Relaxed point defects in BiKO2 (C2/c)

Each is one defect in a periodic cell, named by the atoms that it adds and removes. Nearby atoms may have rearranged, and its site needn't be the most stable one. Unless it was free, the lattice is the bulk crystal's, which may come from another functional.

One Bi vacancy (Bi11K12O24, charge -3), loosely relaxed in r2SCAN:
47
Lattice="3.4165 -7.9705 -4.8901 -8.3564 3.9852 -4.8873 2.9087 3.9852 -9.7793" pbc="T T T"
K -0.778 -0.919 -16.041
O -3.104 0.489 -16.032
O -3.92 6.701 -13.845
O 3.096 -0.479 -13.593
O -0.671 3.363 -13.622
K -2.419 1.06 -13.474
Bi -2.321 4.926 -13.482
K 1.612 -2.938 -13.372
O -0.055 -0.475 -13.359
Bi 1.514 0.91 -13.434
O -3.886 3.504 -13.312
O -2.485 -3.417 -11.239
O 1.427 0.527 -11.156
K 3.886 -1.149 -11.09
O -2.472 4.605 -11.064
Bi 3.754 -4.891 -11.011
Bi -0.212 -0.793 -11.01
Bi -4.031 3.223 -11.013
O -5.619 4.589 -10.955
O -1.741 0.61 -10.935
K -0.087 3.06 -10.907
K -4.245 -1.204 -10.804
O 2.16 -3.454 -10.75
O -0.319 -0.462 -8.754
O -4.191 3.555 -8.698
K -1.973 -2.93 -8.613
K 2.09 1.179 -8.618
Bi -5.813 4.912 -8.601
O 3.594 -4.509 -8.453
Bi 2.091 -3.105 -8.506
Bi -1.881 0.979 -8.545
K -5.777 1.113 -8.541
O 0.427 -4.408 -8.393
O -3.509 -0.548 -8.361
O -0.254 2.735 -8.183
O -1.961 0.557 -6.257
O 1.86 -3.407 -6.161
K 0.362 -0.982 -6.219
Bi 0.288 -4.781 -6.098
Bi -3.55 -0.855 -6.129
K -3.578 2.984 -6.099
Bi -7.456 3.074 -6.129
O -1.293 -3.387 -5.99
O -5.14 0.543 -5.974
O 1.018 -0.46 -3.741
K -1.327 1.039 -3.635
O -0.656 0.413 -1.074

One Bi vacancy (Bi11K12O24, charge -2, atomic moments summing to 0.9 μB), loosely relaxed in r2SCAN:
47
Lattice="3.4165 -7.9705 -4.8901 -8.3564 3.9852 -4.8873 2.9087 3.9852 -9.7793" pbc="T T T"
K -0.768 -0.904 -16.012
O -3.102 0.458 -16.043
O -3.768 6.599 -13.814
O 3.096 -0.443 -13.595
O -0.717 3.476 -13.581
K -2.431 1.038 -13.477
Bi -2.419 4.875 -13.502
K 1.621 -2.927 -13.386
O -0.059 -0.484 -13.354
Bi 1.5 0.91 -13.436
O -3.951 3.457 -13.325
O -2.472 -3.414 -11.239
O 1.443 0.533 -11.163
K 3.867 -1.184 -11.115
O -2.526 4.656 -11.149
Bi 3.743 -4.903 -10.991
Bi -0.208 -0.769 -10.993
Bi -4.056 3.218 -11.006
O -1.702 0.676 -10.924
K -0.077 3.079 -10.886
O -5.656 4.563 -10.938
O 2.156 -3.461 -10.759
K -4.247 -1.201 -10.797
O -0.311 -0.436 -8.738
O -4.173 3.585 -8.714
K -1.931 -2.92 -8.62
K -5.749 1.072 -8.557
K 2.07 1.2 -8.621
Bi -5.794 4.931 -8.605
O 3.593 -4.513 -8.481
Bi 2.076 -3.115 -8.514
Bi -1.861 1.011 -8.535
O 0.417 -4.432 -8.388
O -3.521 -0.599 -8.32
O -0.298 2.706 -8.188
O 1.872 -3.415 -6.172
K 0.357 -0.978 -6.195
Bi -3.538 -0.849 -6.155
O -1.964 0.559 -6.236
Bi -7.425 3.073 -6.235
Bi 0.283 -4.769 -6.097
K -3.57 2.988 -6.102
O -1.294 -3.371 -5.99
O -5.145 0.543 -5.948
O 1.04 -0.484 -3.671
K -1.331 1.074 -3.626
O -0.615 0.386 -1.076

One interstitial O atom (Bi12K12O25, charge -2), loosely relaxed in r2SCAN:
49
Lattice="3.4165 -7.9705 -4.8901 -8.3564 3.9852 -4.8873 2.9087 3.9852 -9.7793" pbc="T T T"
O -1.263 -0.615 -18.512
O -3.005 0.586 -15.961
K -0.732 -1.024 -15.833
O 3.718 -1.284 -13.831
Bi 1.798 0.615 -13.608
K 1.567 -3.003 -13.466
K -2.28 1.162 -13.451
O -0.926 3.927 -13.508
Bi 5.483 -3.035 -13.444
Bi -2.611 5.132 -13.43
O 0.026 -0.527 -13.29
O -4.057 3.576 -13.304
O -2.508 -3.47 -11.109
K -0.127 2.956 -11.125
O -2.573 4.53 -11.08
Bi 3.765 -4.755 -10.994
K -4.014 -1.05 -11.032
K 3.785 -0.977 -11.014
Bi -0.121 -0.788 -10.999
O 1.422 0.59 -11.049
Bi -4.124 3.162 -11.045
O 2.215 -3.346 -10.869
O -1.73 0.566 -10.93
O -5.722 4.525 -10.841
O 3.69 -4.443 -8.694
O -4.215 3.409 -8.703
O -0.338 -0.503 -8.648
Bi -1.936 0.876 -8.579
K -5.781 0.986 -8.551
O 0.497 -4.422 -8.54
Bi 2.076 -3.088 -8.525
O -3.46 -0.512 -8.479
K 1.948 1.107 -8.501
Bi -5.768 4.811 -8.53
K -1.89 -2.929 -8.445
O 0.505 3.514 -8.412
O 1.967 -3.549 -6.286
O -2.092 0.748 -6.293
Bi 0.582 -5.168 -6.241
K 0.256 -1.079 -6.082
K -3.585 3.033 -6.121
Bi -7.533 3.133 -6.071
O -1.143 -4.008 -5.954
Bi -3.588 -0.669 -5.83
O -5.37 0.861 -5.847
O -1.971 -1.636 -4.603
K -1.288 0.939 -3.749
O 1.022 -0.526 -3.561
O -0.735 0.612 -1.076

One interstitial O atom (Bi12K12O25, charge -1, atomic moments summing to 0.9 μB), loosely relaxed in r2SCAN:
49
Lattice="3.4165 -7.9705 -4.8901 -8.3564 3.9852 -4.8873 2.9087 3.9852 -9.7793" pbc="T T T"
O -1.282 -0.5 -18.461
O -2.995 0.589 -16.02
K -0.746 -1.03 -15.831
O 3.466 -0.988 -13.721
Bi 1.728 0.537 -13.626
K 1.561 -3.052 -13.474
K -2.209 1.163 -13.489
O -0.882 4.003 -13.52
Bi 5.468 -3.082 -13.442
Bi -2.611 5.122 -13.388
O 0.026 -0.672 -13.284
O -4.029 3.547 -13.303
O -2.487 -3.428 -11.104
O 1.448 0.537 -11.142
K -0.116 2.939 -11.147
O -2.569 4.525 -11.111
Bi 3.77 -4.766 -10.983
K -3.995 -1.037 -11.01
K 3.795 -1 -10.986
Bi -0.116 -0.84 -10.982
Bi -4.123 3.143 -11.044
O -1.706 0.533 -10.933
O 2.214 -3.37 -10.849
O -5.734 4.495 -10.849
O 3.725 -4.436 -8.693
O -4.214 3.416 -8.705
O -0.308 -0.478 -8.644
Bi -1.903 0.897 -8.586
K -5.779 1.025 -8.553
O 0.539 -4.477 -8.465
Bi 2.101 -3.097 -8.512
K 1.975 1.088 -8.539
Bi -5.771 4.811 -8.549
K -1.866 -2.911 -8.405
O -3.442 -0.498 -8.407
O 0.49 3.481 -8.429
O 1.983 -3.524 -6.256
O -2.049 0.807 -6.294
Bi 0.596 -5.128 -6.217
K 0.229 -1.092 -6.062
K -3.573 3.082 -6.087
Bi -7.484 3.158 -6.076
O -1.161 -4.043 -5.991
Bi -3.615 -0.554 -5.895
O -5.366 0.876 -5.862
O -2.175 -1.809 -4.781
K -1.27 0.959 -3.741
O 1.014 -0.549 -3.512
O -0.719 0.575 -1.087

One interstitial K atom (Bi12K13O24, charge +1), loosely relaxed in r2SCAN:
49
Lattice="3.4165 -7.9705 -4.8901 -8.3564 3.9852 -4.8873 2.9087 3.9852 -9.7793" pbc="T T T"
O -1.263 -0.521 -18.527
O -2.931 0.817 -15.952
K -0.748 -1.101 -15.91
Bi 5.453 -3.2 -13.472
O 3.112 -0.702 -13.547
O -0.67 3.405 -13.514
K 1.593 -3.129 -13.378
Bi 1.418 0.541 -13.358
O -0.119 -0.867 -13.251
K -2.248 1.071 -13.328
O -3.838 3.419 -13.254
Bi -2.24 4.78 -13.314
O -2.451 -3.429 -11.173
O 1.328 0.299 -11.099
K -4.176 -1.127 -11.005
K 3.835 -0.953 -10.979
Bi -4.025 3.037 -10.988
O -2.377 4.336 -11.049
Bi -0.224 -1.127 -10.918
O -1.821 0.264 -10.863
K -0.103 2.77 -10.905
O -5.552 4.47 -10.903
Bi 3.798 -4.415 -10.665
O 2.15 -3.139 -10.689
K 2.529 1.07 -8.886
O -0.469 -0.749 -8.655
Bi -2.084 0.644 -8.671
O -4.209 3.366 -8.676
Bi -5.695 4.838 -8.586
O 3.683 -4.103 -8.482
K -1.923 -3.096 -8.493
K -5.828 0.994 -8.469
O 0.502 -4.534 -8.352
O -3.651 -0.697 -8.388
Bi 1.912 -2.98 -8.305
O 0.594 3.271 -8.245
K 0.514 0.829 -6.968
O -1.981 0.419 -6.284
Bi -7.465 3.19 -6.207
Bi 0.329 -5.029 -6.057
O 1.837 -3.547 -6.105
K -3.523 2.906 -6.068
Bi -3.609 -0.907 -6.036
O -1.356 -3.786 -5.919
O -5.101 0.56 -5.857
K 0.05 -1.603 -5.744
K -1.369 1.071 -3.678
O 0.964 -0.411 -3.578
O -0.767 0.481 -1.116

One interstitial Bi atom (Bi13K12O24, charge +3), loosely relaxed in r2SCAN:
49
Lattice="3.4165 -7.9705 -4.8901 -8.3564 3.9852 -4.8873 2.9087 3.9852 -9.7793" pbc="T T T"
O -1.198 -0.292 -18.499
O -2.858 0.827 -16.133
K -0.576 -1.052 -15.974
O 3.18 -0.755 -13.72
Bi 5.61 -2.886 -13.61
O -1.03 3.372 -13.562
Bi 1.488 0.512 -13.451
K 1.561 -3.092 -13.411
K -2.324 1.004 -13.407
Bi -2.62 4.693 -13.433
O -0.093 -0.831 -13.275
O -4.176 3.228 -13.285
Bi 4.307 -4.83 -11.329
O -2.481 -3.166 -11.16
O 1.464 0.316 -11.196
O -2.559 4.464 -11.16
K 3.796 -1.07 -11.092
O 2.235 -4.234 -10.999
K -4.045 -0.864 -10.982
Bi -0.205 -0.949 -10.908
K -0.355 2.913 -10.871
Bi -4.185 3.173 -10.864
O -5.723 4.615 -10.919
O -1.696 0.53 -10.781
Bi 2.037 -5.537 -9.35
K 2.129 1.086 -8.757
O -4.26 3.64 -8.687
O 0.588 -4.159 -8.627
O 3.568 -4.115 -8.587
O -0.231 -0.477 -8.603
Bi -5.828 5.027 -8.596
K -1.841 -2.82 -8.501
Bi -1.837 0.893 -8.535
K -5.867 1.132 -8.538
O 0.689 3.561 -8.494
O -3.458 -0.415 -8.366
Bi 2.162 -2.561 -8.327
O 1.851 -3.117 -6.29
K -3.932 2.979 -6.257
Bi 0.428 -4.765 -6.164
Bi -3.663 -0.789 -6.104
Bi -7.366 3.321 -6.075
O -1.245 -3.586 -6.019
K 0.252 -0.89 -6.011
O -5.29 0.506 -5.989
O -2.112 0.715 -6.044
O 1.04 -0.419 -3.503
K -1.489 -0.364 -3.344
O -0.698 0.627 -1.132

One interstitial Bi atom (Bi13K12O24, charge +2, atomic moments summing to 0.7 μB), loosely relaxed in r2SCAN:
49
Lattice="3.4165 -7.9705 -4.8901 -8.3564 3.9852 -4.8873 2.9087 3.9852 -9.7793" pbc="T T T"
O -1.206 -0.28 -18.477
O -2.94 0.778 -16.137
K -0.622 -1.051 -15.96
O 3.128 -0.802 -13.689
Bi 5.578 -2.893 -13.598
O -0.998 3.307 -13.583
Bi 1.482 0.506 -13.455
K 1.551 -3.088 -13.412
K -2.362 1 -13.423
Bi -2.441 4.8 -13.434
O -0.114 -0.82 -13.26
O -4.066 3.46 -13.299
Bi 4.24 -4.899 -11.377
O -2.465 -3.194 -11.154
O 1.447 0.35 -11.186
O -2.498 4.534 -11.164
O 2.174 -4.346 -11.083
K 3.804 -1.052 -11.026
K -4.05 -0.873 -11.006
Bi -4.125 3.201 -10.961
Bi -0.193 -0.949 -10.872
K -0.346 2.869 -10.903
O -5.717 4.594 -10.931
O -1.709 0.515 -10.772
Bi 2.024 -5.51 -9.312
K 2.159 1.099 -8.762
O -4.249 3.621 -8.736
O 0.61 -4.065 -8.585
O 3.512 -4.03 -8.598
O -0.232 -0.43 -8.583
O 0.664 3.554 -8.551
Bi -5.828 4.985 -8.618
K -1.837 -2.814 -8.502
Bi -1.864 0.908 -8.518
K -5.86 1.108 -8.542
O -3.466 -0.432 -8.387
Bi 2.14 -2.478 -8.194
K -3.905 2.973 -6.282
Bi 0.383 -4.811 -6.18
O 1.791 -3.188 -6.195
Bi -3.658 -0.821 -6.121
O -2.088 0.638 -6.07
Bi -7.355 3.307 -6.05
O -1.29 -3.615 -6.017
K 0.242 -0.887 -5.99
O -5.243 0.524 -5.993
O 1.074 -0.495 -3.479
K -1.463 -0.34 -3.361
O -0.669 0.634 -1.135

O in place of one K atom (Bi12K11O25, charge +1), loosely relaxed in r2SCAN:
48
Lattice="3.4165 -7.9705 -4.8901 -8.3564 3.9852 -4.8873 2.9087 3.9852 -9.7793" pbc="T T T"
O -2.931 0.409 -16.103
K -0.632 -1.047 -15.877
O -4.653 7.249 -13.798
O 3.078 -0.709 -13.682
O -0.905 3.538 -13.705
Bi 5.489 -3.283 -13.483
K 1.615 -2.995 -13.473
K -2.404 1.047 -13.455
Bi 1.614 0.758 -13.437
O -0.079 -0.506 -13.314
O -4.023 3.362 -13.208
Bi -2.507 4.796 -13.196
O -2.425 -3.306 -11.172
O 1.47 0.436 -11.17
K 3.818 -1.052 -11.106
K -0.152 2.841 -11.073
O -2.503 4.333 -11.069
Bi 3.775 -4.898 -11.004
Bi -0.161 -0.89 -11.033
O 2.211 -3.514 -10.937
K -4.21 -0.894 -10.914
O -1.758 0.486 -10.853
Bi -4.198 3.036 -10.84
O -5.704 4.516 -10.832
O 3.661 -4.501 -8.735
O -0.249 -0.548 -8.716
O -4.161 3.668 -8.685
Bi 2.059 -3.114 -8.65
K -1.797 -2.953 -8.583
Bi -1.849 0.791 -8.597
K 2.065 0.941 -8.59
Bi -5.764 4.987 -8.613
O 0.459 -4.476 -8.502
O 0.501 3.343 -8.464
O -3.378 -0.647 -8.384
O -6.232 1.352 -6.805
O 1.907 -3.365 -6.358
Bi 0.38 -4.78 -6.178
Bi -3.573 -0.864 -6.178
O -1.992 0.445 -6.228
K -3.591 2.92 -6.197
Bi -7.365 3.281 -6.241
O -1.276 -3.467 -5.997
K 0.375 -1.08 -6.045
O -5.304 0.716 -5.879
K -1.447 1.099 -3.687
O 0.941 -0.348 -3.482
O -0.774 0.409 -1.14

O in place of one K atom (Bi12K11O25, charge -1), loosely relaxed in r2SCAN:
48
Lattice="3.4165 -7.9705 -4.8901 -8.3564 3.9852 -4.8873 2.9087 3.9852 -9.7793" pbc="T T T"
O -1.27 -0.557 -18.588
O -2.966 0.444 -16.022
K -0.657 -1.049 -15.93
O 3.012 -0.689 -13.706
O -0.752 3.345 -13.596
Bi 5.493 -3.181 -13.505
K 1.592 -2.987 -13.468
Bi 1.601 0.819 -13.436
K -2.439 1.041 -13.433
O -0.085 -0.447 -13.33
Bi -2.363 4.712 -13.303
O -3.967 3.377 -13.236
O -2.547 -3.324 -11.237
O 1.444 0.45 -11.172
K 3.843 -1.025 -11.141
Bi -0.172 -0.886 -11.062
O -2.451 4.348 -11.095
Bi 3.782 -4.88 -11.025
K -0.121 2.864 -10.994
O 2.168 -3.527 -10.944
K -4.245 -0.913 -10.9
Bi -4.175 3.113 -10.863
O -5.652 4.599 -10.909
O -1.773 0.473 -10.841
O 3.613 -4.492 -8.717
Bi 2.009 -3.127 -8.68
K -1.861 -3.028 -8.695
O -0.208 -0.543 -8.739
O -4.193 3.705 -8.705
O 0.409 -4.487 -8.565
Bi -1.841 0.755 -8.559
K 2.162 1.023 -8.644
Bi -5.822 5.047 -8.585
O -3.313 -0.73 -8.35
O 0.502 3.387 -8.433
O 1.849 -3.417 -6.378
O -6.089 1.289 -6.366
Bi -7.539 3.223 -6.316
Bi 0.278 -4.775 -6.204
O -1.905 0.409 -6.228
K -3.762 2.794 -6.248
K 0.464 -1.055 -6.098
Bi -3.38 -1.044 -6.111
O -1.307 -3.362 -6.024
O -5.116 0.276 -5.776
K -1.444 1.142 -3.679
O 0.868 -0.186 -3.644
O -0.841 0.625 -1.079

O in place of one K atom (Bi12K11O25, charge -3), loosely relaxed in r2SCAN:
48
Lattice="3.4165 -7.9705 -4.8901 -8.3564 3.9852 -4.8873 2.9087 3.9852 -9.7793" pbc="T T T"
O -1.218 -0.67 -18.399
O -2.921 0.503 -15.973
K -0.544 -1.036 -15.889
O 2.88 -0.872 -13.769
Bi -2.202 -2.646 -13.554
Bi 5.583 -3.308 -13.498
O -0.719 3.395 -13.456
K 1.618 -3.126 -13.446
Bi -2.339 4.744 -13.392
Bi 1.546 0.691 -13.27
K -2.339 1.032 -13.347
O -3.891 3.345 -13.342
O -0.233 -0.947 -13.13
O -2.168 -2.796 -11.391
K 3.967 -0.828 -11.293
O 1.338 0.26 -11.136
O -2.448 4.371 -11.108
O -5.624 4.564 -11.045
Bi 3.866 -4.864 -10.93
O 2.227 -3.549 -10.918
Bi -0.256 -1.152 -10.944
K -4.213 -0.914 -10.863
K -0.083 2.764 -10.946
Bi -4.152 3.126 -10.908
O -1.737 0.368 -10.726
O -4.237 3.703 -8.752
O 3.672 -4.395 -8.655
Bi 2.021 -3.074 -8.656
K -1.882 -3.031 -8.66
K 2.16 0.959 -8.704
O 0.451 -4.465 -8.623
O -0.203 -0.595 -8.481
Bi -1.794 0.711 -8.457
O 0.563 3.299 -8.374
O -3.322 -0.727 -8.29
Bi -7.251 3.278 -6.508
O 1.875 -3.422 -6.371
K -3.64 2.869 -6.273
Bi 0.284 -4.794 -6.21
O -1.25 -3.422 -6.138
O -1.929 0.464 -6.123
Bi -3.482 -0.937 -6.015
O -5.008 0.487 -5.873
K 0.452 -1.104 -5.821
O 0.95 0.214 -3.551
K -1.451 1.17 -3.593
O 0.399 -2.392 -2.672
O -0.706 0.345 -1.084

O in place of one K atom (Bi12K11O25, charge -2, atomic moments summing to 0.9 μB), loosely relaxed in r2SCAN:
48
Lattice="3.4165 -7.9705 -4.8901 -8.3564 3.9852 -4.8873 2.9087 3.9852 -9.7793" pbc="T T T"
O -1.231 -0.611 -18.524
K -0.564 -1.048 -15.966
O -2.911 0.467 -15.982
O 2.98 -0.885 -13.722
Bi -2.165 -2.724 -13.559
Bi 5.55 -3.24 -13.465
K 1.65 -3.146 -13.452
O -0.699 3.368 -13.49
K -2.356 1.035 -13.371
Bi -2.298 4.74 -13.379
Bi 1.519 0.565 -13.305
O -3.896 3.387 -13.321
O -0.217 -0.889 -13.195
O -2.225 -2.993 -11.313
K 3.966 -0.792 -11.236
O 1.37 0.118 -11.121
O -2.404 4.33 -11.105
K 0.011 2.755 -10.992
O -5.586 4.601 -10.978
Bi 3.852 -4.878 -10.935
O 2.207 -3.568 -10.912
Bi -0.283 -1.148 -10.916
K -4.222 -0.882 -10.881
Bi -4.121 3.111 -10.926
O -1.734 0.386 -10.768
O 3.674 -4.406 -8.673
Bi 2.031 -3.076 -8.657
K 2.149 0.961 -8.683
O -4.2 3.646 -8.744
O 0.448 -4.456 -8.575
K -1.867 -3.025 -8.577
O -0.23 -0.646 -8.574
Bi -1.808 0.712 -8.475
O 0.579 3.316 -8.396
O -3.34 -0.71 -8.322
O 1.878 -3.403 -6.36
Bi -7.327 3.398 -6.446
Bi 0.341 -4.822 -6.197
O -1.913 0.428 -6.17
K -3.635 2.865 -6.248
O -1.238 -3.466 -6.02
Bi -3.501 -0.937 -6.04
O -5.008 0.503 -5.865
K 0.448 -1.11 -5.809
O 0.963 0.237 -3.569
K -1.45 1.165 -3.649
O 0.126 -2.193 -2.609
O -0.708 0.56 -1.085

O in place of one Bi atom (Bi11K12O25, charge +1), loosely relaxed in r2SCAN:
48
Lattice="3.4165 -7.9705 -4.8901 -8.3564 3.9852 -4.8873 2.9087 3.9852 -9.7793" pbc="T T T"
K -0.746 -0.894 -16.011
O -2.912 0.71 -15.697
O -3.476 6.501 -13.714
O 3.084 -0.335 -13.635
O -0.772 3.597 -13.614
K 1.654 -2.88 -13.503
Bi 1.474 0.964 -13.471
Bi -2.551 4.707 -13.537
O -4.069 3.345 -13.371
O -0.097 -0.451 -13.288
K -2.471 0.992 -13.216
O 5.02 -3.455 -12.27
O -2.528 4.636 -11.353
O -2.468 -3.322 -11.244
K 3.834 -1.128 -11.217
O 1.447 0.583 -11.156
Bi 3.739 -4.742 -10.993
Bi -0.075 -0.822 -11.04
Bi -4.128 3.239 -10.952
O 2.181 -3.364 -10.855
K -0.067 3.108 -10.901
O -5.681 4.613 -10.938
K -4.307 -1.177 -10.819
O -1.668 0.605 -10.643
O -4.138 3.693 -8.76
O 3.575 -4.534 -8.66
O -0.123 -0.641 -8.663
K -1.881 -2.998 -8.632
K -5.811 1.114 -8.571
K 2.124 1.265 -8.626
Bi -5.788 5.009 -8.587
Bi 2.061 -3.083 -8.527
Bi -1.655 0.71 -8.479
O 0.429 -4.413 -8.418
O -3.469 -0.296 -8.367
O -0.807 2.54 -8.288
O -1.909 0.543 -6.302
Bi -7.435 3.173 -6.303
O 1.904 -3.388 -6.232
K -3.56 3.032 -6.166
Bi 0.268 -4.71 -6.127
K 0.424 -1.034 -6.085
Bi -3.562 -0.807 -6.115
O -1.335 -3.317 -5.985
O -5.146 0.589 -5.926
O 1.068 -0.458 -3.621
K -1.363 1.133 -3.633
O -0.646 0.443 -1.151

O in place of one Bi atom (Bi11K12O25, charge +3, atomic moments summing to 1.7 μB), loosely relaxed in r2SCAN:
48
Lattice="3.4165 -7.9705 -4.8901 -8.3564 3.9852 -4.8873 2.9087 3.9852 -9.7793" pbc="T T T"
O -2.538 0.565 -17.225
O -3.126 0.528 -15.996
K -0.619 -0.972 -15.949
O -3.514 6.513 -13.776
O 3.109 -0.38 -13.631
O -0.787 3.674 -13.623
Bi -2.592 4.714 -13.557
K 1.593 -2.879 -13.523
Bi 1.499 0.945 -13.456
O -4.09 3.332 -13.38
O -0.113 -0.427 -13.282
K -2.47 0.986 -13.297
O -2.567 4.66 -11.389
O -2.451 -3.294 -11.223
K 3.742 -1.094 -11.159
O 1.475 0.558 -11.168
Bi -0.097 -0.801 -11.03
Bi -4.141 3.226 -10.975
Bi 3.471 -4.983 -10.933
O 2.111 -3.452 -10.889
K -0.118 3.101 -10.943
O -5.712 4.599 -10.898
K -4.245 -1.117 -10.82
O -1.668 0.663 -10.661
O -4.154 3.66 -8.764
O 3.549 -4.58 -8.742
O -0.134 -0.607 -8.657
K -1.907 -2.956 -8.561
K -5.803 1.104 -8.577
K 2.093 1.286 -8.613
Bi -5.782 4.978 -8.606
Bi 2.022 -3.087 -8.529
Bi -1.645 0.766 -8.512
O 0.419 -4.437 -8.385
O -3.45 -0.232 -8.36
O -0.77 2.584 -8.324
O 1.942 -3.385 -6.272
O -1.893 0.711 -6.31
Bi -7.404 3.249 -6.215
Bi 0.315 -4.723 -6.101
K 0.401 -1.041 -6.062
Bi -3.519 -0.695 -6.116
K -3.644 3.04 -6.126
O -1.287 -3.36 -5.954
O -5.199 0.595 -5.937
O 1.051 -0.48 -3.526
K -1.4 1.073 -3.522
O -0.664 0.448 -0.994

O in place of one Bi atom (Bi11K12O25, charge -1), loosely relaxed in r2SCAN:
48
Lattice="3.4165 -7.9705 -4.8901 -8.3564 3.9852 -4.8873 2.9087 3.9852 -9.7793" pbc="T T T"
O -2.259 1.317 -16.794
K -0.732 -0.887 -16.032
O -3.024 0.473 -15.809
O -3.469 6.491 -13.73
O 3.086 -0.396 -13.621
K 1.586 -2.892 -13.458
Bi 1.455 0.9 -13.454
Bi -2.57 4.679 -13.519
O -0.065 -0.538 -13.358
K -2.411 1.016 -13.368
O -4.104 3.313 -13.367
O -0.803 3.654 -13.446
O -2.513 -3.353 -11.255
O -2.637 4.634 -11.305
K 3.87 -1.242 -11.221
O 1.421 0.554 -11.183
Bi 3.649 -4.963 -11.08
Bi -0.196 -0.787 -10.964
Bi -4.178 3.189 -10.962
O -1.743 0.598 -10.91
K -0.073 3.082 -10.882
O -5.744 4.558 -10.943
O 2.147 -3.507 -10.84
K -4.269 -1.161 -10.791
O -0.304 -0.401 -8.725
K 2.049 1.164 -8.665
O -4.196 3.644 -8.745
O 3.599 -4.536 -8.555
Bi 2.099 -3.113 -8.561
K -1.96 -2.923 -8.614
Bi -5.834 4.98 -8.613
K -5.797 1.013 -8.528
Bi -1.87 1.027 -8.542
O 0.427 -4.404 -8.405
O -3.506 -0.539 -8.3
O -0.23 2.79 -8.247
O -1.937 0.706 -6.291
Bi -7.47 3.146 -6.313
O 1.892 -3.348 -6.21
K 0.292 -0.99 -6.182
Bi -3.524 -0.865 -6.196
Bi 0.3 -4.718 -6.133
K -3.668 2.996 -6.07
O -1.298 -3.351 -6.008
O -5.176 0.513 -5.885
K -1.398 1.121 -3.658
O 1.032 -0.502 -3.64
O -0.658 0.441 -1.169

O in place of one Bi atom (Bi11K12O25, charge -3), relaxed in r2SCAN:
48
Lattice="3.4165 -7.9705 -4.8901 -8.3564 3.9852 -4.8873 2.9087 3.9852 -9.7793" pbc="T T T"
K -0.724 -0.851 -16.013
O -2.901 0.773 -15.732
O -3.936 6.71 -13.856
O 3.138 -0.399 -13.591
O -0.673 3.382 -13.6
Bi -2.322 5.023 -13.511
K 1.649 -2.865 -13.398
O -0.023 -0.439 -13.353
Bi 1.531 0.962 -13.426
K -2.362 1.175 -13.261
O -3.89 3.615 -13.318
O -2.391 -3.478 -11.248
K 3.893 -1.003 -11.062
O 1.389 0.597 -11.142
O -2.467 4.743 -11.1
Bi -0.126 -0.872 -11.023
Bi -4.003 3.336 -11.031
Bi 3.96 -4.603 -10.934
K -4.218 -1.245 -10.867
O -1.817 0.328 -10.879
K -0.033 3.18 -10.921
O -5.606 4.675 -10.949
O 2.262 -3.299 -10.747
O -0.279 -0.619 -8.758
O -4.141 3.605 -8.729
K -1.937 -2.986 -8.632
Bi -1.945 0.725 -8.568
K -5.704 1.11 -8.563
K 2.018 1.31 -8.6
Bi -5.766 4.935 -8.578
O 3.649 -4.461 -8.539
Bi 2.118 -3.058 -8.482
O 0.497 -4.406 -8.409
O -3.536 -0.705 -8.381
O -0.624 2.693 -8.404
O 0.526 3.683 -8.262
O -1.953 0.393 -6.268
O 1.932 -3.418 -6.173
K 0.402 -0.986 -6.208
K -3.386 2.966 -6.187
Bi -7.402 3.05 -6.183
Bi 0.327 -4.759 -6.079
O -1.245 -3.36 -5.993
Bi -3.599 -0.941 -6.044
O -5.092 0.574 -5.99
O 1.087 -0.461 -3.752
K -1.289 1.056 -3.718
O -0.574 0.417 -1.213

O in place of one Bi atom (Bi11K12O25, charge -5), loosely relaxed in r2SCAN:
48
Lattice="3.4165 -7.9705 -4.8901 -8.3564 3.9852 -4.8873 2.9087 3.9852 -9.7793" pbc="T T T"
K -0.952 -0.841 -16.326
O -3.01 0.986 -15.89
O -3.587 6.713 -13.944
O 3.039 -0.4 -13.603
O -0.614 3.245 -13.552
Bi 1.433 1.002 -13.495
Bi -2.147 4.899 -13.458
O -0.11 -0.413 -13.403
K -2.439 1.075 -13.391
K 1.456 -2.727 -13.342
O -3.753 3.528 -13.24
Bi 4.023 -4.649 -11.469
O -2.498 -3.352 -11.282
O 1.348 0.644 -11.212
K 3.842 -0.934 -11.083
Bi -0.236 -0.736 -11.02
O -5.594 4.519 -10.961
O -2.436 4.704 -10.997
O -1.809 0.593 -10.916
Bi -3.919 3.252 -10.94
O 2.215 -3.113 -10.756
K -4.232 -1.122 -10.803
K 0.081 3.151 -10.478
O -0.295 -0.414 -8.765
K -1.837 -2.916 -8.675
K 2.258 0.764 -8.683
O -4.245 3.604 -8.667
Bi 2.255 -3.09 -8.581
Bi -5.882 4.938 -8.646
K -5.786 1.118 -8.465
O 3.653 -4.569 -8.426
O 0.54 -4.354 -8.421
Bi -2.032 0.864 -8.448
O -3.669 -0.797 -8.296
O 1.684 3.139 -8.321
O -1.136 2.828 -7.943
O -1.989 0.292 -6.277
K 0.396 -1.022 -6.244
K -3.375 3.059 -6.16
Bi 0.335 -4.725 -6.101
O -1.293 -3.363 -6.057
O 1.887 -3.357 -6.071
Bi -3.671 -1.094 -6.116
Bi -7.496 3.177 -6.082
O -5.071 0.498 -5.922
K -1.306 1.087 -3.768
O 1.01 -0.509 -3.733
O -0.621 0.619 -1.249
